Relaxed structures: BaPd8P2

One point defect at a time was put into BaPd8P2: P vacancy; Pd vacancy (site 3 of 4). The perfect cell has 33 atoms. Its lattice was held, and the atoms relaxed.

BaPd8P2 (C2/m), relaxed in PBEsol:
{"group": "C2/m", "cell": {"a": 11.831, "b": 4.023, "c": 9.519, "beta": 128.09}, "sites": [["Ba", "2a", 0, 0, 0], ["P", "4i", 0.0716, 0.5, 0.789], ["Pd", "4i", 0.0326, 0, 0.3823], ["Pd", "4i", 0.1615, 0.5, 0.6383], ["Pd", "4i", 0.1763, 0.5, 0.3527], ["Pd", "4i", 0.2472, 0, 0.8997]]}

A neutral P vacancy in BaPd8P2 (C2/m), 33-atom cell, relaxed in r2SCAN:
32
Lattice="5.9715 -6.1083 -0.0291 5.9715 6.1083 -0.0291 -5.9248 0 7.5931" pbc="T T T"
Ba 11.92 0 -0.058
Ba 5.902 -1.953 0.019
Ba 5.902 1.953 0.019
Pd 8.415 0 0.688
Pd 2.365 -2.039 0.756
Pd 2.365 2.039 0.756
P 3.859 -4.049 1.621
P 3.859 4.049 1.621
Pd 2.112 0 2.609
Pd 1.889 -4.084 2.725
Pd 0.048 -1.988 2.658
Pd 5.941 0 2.706
Pd 0.048 1.988 2.658
Pd 1.889 4.084 2.725
Pd 4.109 -2.075 2.845
Pd 4.109 2.075 2.845
Pd -1.887 0 2.895
Pd 7.854 0 4.618
Pd 1.968 -2.034 4.657
Pd 4.103 0 4.733
Pd 1.968 2.034 4.657
Pd 4.129 -4.102 4.82
Pd 0.107 0 4.816
Pd 4.129 4.102 4.82
Pd 6.019 -2.054 4.882
Pd 6.019 2.054 4.882
P 2.188 0 5.93
P 2.184 -4.07 5.964
P 2.184 4.07 5.964
Pd 3.572 -2.06 6.833
Pd -2.544 0 6.83
Pd 3.572 2.06 6.833

A neutral P vacancy in BaPd8P2 (C2/m), 33-atom cell, relaxed in PBEsol:
32
Lattice="5.9157 -6.0349 -0.0152 5.9157 6.0349 -0.0152 -5.8522 0 7.5069" pbc="T T T"
Ba 5.843 -1.927 0.032
Ba 11.82 0 -0.024
Ba 5.843 1.927 0.032
Pd 8.325 0 0.723
Pd 2.346 -2.028 0.765
Pd 2.346 2.028 0.765
P 3.834 -4.002 1.594
P 3.834 4.002 1.594
Pd 0.061 -1.963 2.625
Pd 2.103 0 2.595
Pd 0.061 1.963 2.625
Pd 1.879 -4.033 2.712
Pd 5.905 0 2.687
Pd 1.879 4.033 2.712
Pd 4.087 -2.039 2.825
Pd 4.087 2.039 2.825
Pd -1.861 0 2.866
Pd 1.951 -2.007 4.61
Pd 7.792 0 4.599
Pd 1.951 2.007 4.61
Pd 4.074 0 4.7
Pd 4.096 -4.047 4.774
Pd 0.098 0 4.778
Pd 4.096 4.047 4.774
Pd 5.96 -2.027 4.856
Pd 5.96 2.027 4.856
P 2.163 -4.017 5.925
P 2.165 0 5.899
P 2.163 4.017 5.925
Pd 3.572 -2.022 6.749
Pd 3.572 2.022 6.749
Pd -2.482 0 6.756

A neutral Pd vacancy (site 3 of 4) in BaPd8P2 (C2/m), 33-atom cell, relaxed in r2SCAN:
32
Lattice="5.9715 -6.1083 -0.0291 5.9715 6.1083 -0.0291 -5.9248 0 7.5931" pbc="T T T"
Pd 2.4 -2.08 0.747
Pd 8.44 0 0.746
Pd 2.4 2.08 0.747
P 3.859 -4.082 1.6
P 3.826 0 1.645
P 3.859 4.082 1.6
Pd 0.015 -2.071 2.637
Pd 5.995 0 2.624
Pd 0.015 2.071 2.637
Pd 1.832 0 2.7
Pd 1.917 -4.068 2.751
Pd 1.917 4.068 2.751
Pd 4.078 -2.031 2.881
Pd -1.8 0 2.922
Pd 4.078 2.031 2.881
Pd 7.917 0 4.634
Pd 1.866 -1.929 4.666
Pd 1.866 1.929 4.666
Pd 4.124 -4.094 4.8
Pd 6.035 -2.073 4.847
Pd 4.202 0 4.783
Pd 6.035 2.073 4.847
Pd 4.124 4.094 4.8
P 2.177 -4.036 5.934
P 2.177 4.036 5.934
P 2.31 0 5.975
Pd 3.557 -2.037 6.792
Pd 3.557 2.037 6.792
Pd -2.496 0 6.899
Ba 0.024 -1.987 7.518
Ba 6.024 0 7.51
Ba 0.024 1.987 7.518

A neutral Pd vacancy (site 3 of 4) in BaPd8P2 (C2/m), 33-atom cell, relaxed in PBEsol:
32
Lattice="5.9157 -6.0349 -0.0152 5.9157 6.0349 -0.0152 -5.8522 0 7.5069" pbc="T T T"
Pd 2.376 -2.056 0.759
Pd 8.354 0 0.764
Pd 2.376 2.056 0.759
P 3.837 -4.03 1.571
P 3.804 0 1.624
P 3.837 4.03 1.571
Pd 0.03 -2.051 2.601
Pd 5.95 0 2.613
Pd 0.03 2.051 2.601
Pd 1.91 -4.023 2.738
Pd 1.82 0 2.682
Pd 1.91 4.023 2.738
Pd 4.046 -2.01 2.872
Pd -1.771 0 2.882
Pd 4.046 2.01 2.872
Pd 1.845 -1.912 4.623
Pd 7.847 0 4.609
Pd 1.845 1.912 4.623
Pd 4.11 -4.062 4.766
Pd 5.975 -2.044 4.828
Pd 4.157 0 4.75
Pd 5.975 2.044 4.828
Pd 4.11 4.062 4.766
P 2.165 -3.986 5.893
P 2.264 0 5.929
P 2.165 3.986 5.893
Pd 3.556 -2.016 6.712
Pd 3.556 2.016 6.712
Pd -2.448 0 6.812
Ba 0.043 -1.963 7.454
Ba 5.989 0 7.452
Ba 0.043 1.963 7.454
